Relaxed crystal structures

YMgPd2As2 (P63/mmc), relaxed in r2SCAN:
{"group": "P6_3/mmc", "cell": {"a": 4.278, "c": 13.804}, "sites": [["Y", "2b", 0, 0, 0.25], ["Mg", "2a", 0, 0, 0], ["Pd", "4f", "1/3", "2/3", 0.0964], ["As", "4f", "1/3", "2/3", 0.6251]]}

LiYPd2As2 (P63/mmc), relaxed in r2SCAN:
{"group": "P6_3/mmc", "cell": {"a": 4.27, "c": 13.177}, "sites": [["Y", "2b", 0, 0, 0.25], ["Li", "2a", 0, 0, 0], ["Pd", "4f", "1/3", "2/3", 0.0914], ["As", "4f", "1/3", "2/3", 0.617]]}

LiThPd2As2 (P63/mmc), relaxed in r2SCAN:
{"group": "P6_3/mmc", "cell": {"a": 4.312, "c": 13.59}, "sites": [["Th", "2b", 0, 0, 0.25], ["Li", "2a", 0, 0, 0], ["Pd", "4f", "1/3", "2/3", 0.0941], ["As", "4f", "1/3", "2/3", 0.6139]]}

NaYPd2As2 (P63/mmc), relaxed in r2SCAN:
{"group": "P6_3/mmc", "cell": {"a": 4.232, "c": 15.959}, "sites": [["Y", "2b", 0, 0, 0.25], ["Na", "2a", 0, 0, 0], ["Pd", "4f", "1/3", "2/3", 0.1283], ["As", "4f", "1/3", "2/3", 0.6332]]}

LiYPt2As2 (P63/mmc), relaxed in r2SCAN:
{"group": "P6_3/mmc", "cell": {"a": 4.283, "c": 13.191}, "sites": [["Y", "2b", 0, 0, 0.25], ["Li", "2a", 0, 0, 0], ["Pt", "4f", "1/3", "2/3", 0.0987], ["As", "4f", "1/3", "2/3", 0.6107]]}

NaYPd2Sb2 (P63/mmc), relaxed in PBEsol:
{"group": "P6_3/mmc", "cell": {"a": 4.588, "c": 13.542}, "sites": [["Y", "2b", 0, 0, 0.25], ["Na", "2a", 0, 0, 0], ["Pd", "4f", "1/3", "2/3", 0.1105], ["Sb", "4f", "1/3", "2/3", 0.6219]]}

NaYPd2Bi2 (P63/mmc), relaxed in PBEsol:
{"group": "P6_3/mmc", "cell": {"a": 4.738, "c": 14.186}, "sites": [["Y", "2b", 0, 0, 0.25], ["Na", "2a", 0, 0, 0], ["Pd", "4f", "1/3", "2/3", 0.1484], ["Bi", "4f", "1/3", "2/3", 0.6275]]}

LiYPd2Bi2 (P63/mmc), relaxed in r2SCAN:
{"group": "P6_3/mmc", "cell": {"a": 4.665, "c": 13.758}, "sites": [["Y", "2b", 0, 0, 0.25], ["Li", "2a", 0, 0, 0], ["Pd", "4f", "1/3", "2/3", 0.0995], ["Bi", "4f", "1/3", "2/3", 0.6163]]}

LiYPd2P2 (P63/mmc), relaxed in PBEsol:
{"group": "P6_3/mmc", "cell": {"a": 4.093, "c": 12.799}, "sites": [["Y", "2b", 0, 0, 0.25], ["Li", "2a", 0, 0, 0], ["Pd", "4f", "1/3", "2/3", 0.0892], ["P", "4f", "1/3", "2/3", 0.6157]]}

NaYPt2As2 (P63/mmc), relaxed in r2SCAN:
{"group": "P6_3/mmc", "cell": {"a": 4.211, "c": 16.429}, "sites": [["Y", "2b", 0, 0, 0.25], ["Na", "2a", 0, 0, 0], ["Pt", "4f", "1/3", "2/3", 0.1341], ["As", "4f", "1/3", "2/3", 0.6301]]}

KYPd2As2 (P63/mmc), relaxed in r2SCAN:
{"group": "P6_3/mmc", "cell": {"a": 4.25, "c": 17.771}, "sites": [["Y", "2b", 0, 0, 0.25], ["K", "2a", 0, 0, 0], ["Pd", "4f", "1/3", "2/3", 0.1439], ["As", "4f", "1/3", "2/3", 0.6436]]}

KYPt2As2 (P63/mmc), relaxed in PBEsol:
{"group": "P6_3/mmc", "cell": {"a": 4.216, "c": 17.781}, "sites": [["Y", "2b", 0, 0, 0.25], ["K", "2a", 0, 0, 0], ["Pt", "4f", "1/3", "2/3", 0.1468], ["As", "4f", "1/3", "2/3", 0.6414]]}

KYPt2Sb2 (P63/mmc), relaxed in PBEsol:
{"group": "P6_3/mmc", "cell": {"a": 4.567, "c": 16.862}, "sites": [["Y", "2b", 0, 0, 0.25], ["K", "2a", 0, 0, 0], ["Pt", "4f", "1/3", "2/3", 0.1649], ["Sb", "4f", "1/3", "2/3", 0.6422]]}

NaYPt2Sb2 (P63/mmc), relaxed in r2SCAN:
{"group": "P6_3/mmc", "cell": {"a": 4.566, "c": 15.334}, "sites": [["Y", "2b", 0, 0, 0.25], ["Na", "2a", 0, 0, 0], ["Pt", "4f", "1/3", "2/3", 0.1537], ["Sb", "4f", "1/3", "2/3", 0.626]]}

KYPd2P2 (P63/mmc), relaxed in r2SCAN:
{"group": "P6_3/mmc", "cell": {"a": 4.079, "c": 17.926}, "sites": [["Y", "2b", 0, 0, 0.25], ["K", "2a", 0, 0, 0], ["Pd", "4f", "1/3", "2/3", 0.1408], ["P", "4f", "1/3", "2/3", 0.6449]]}
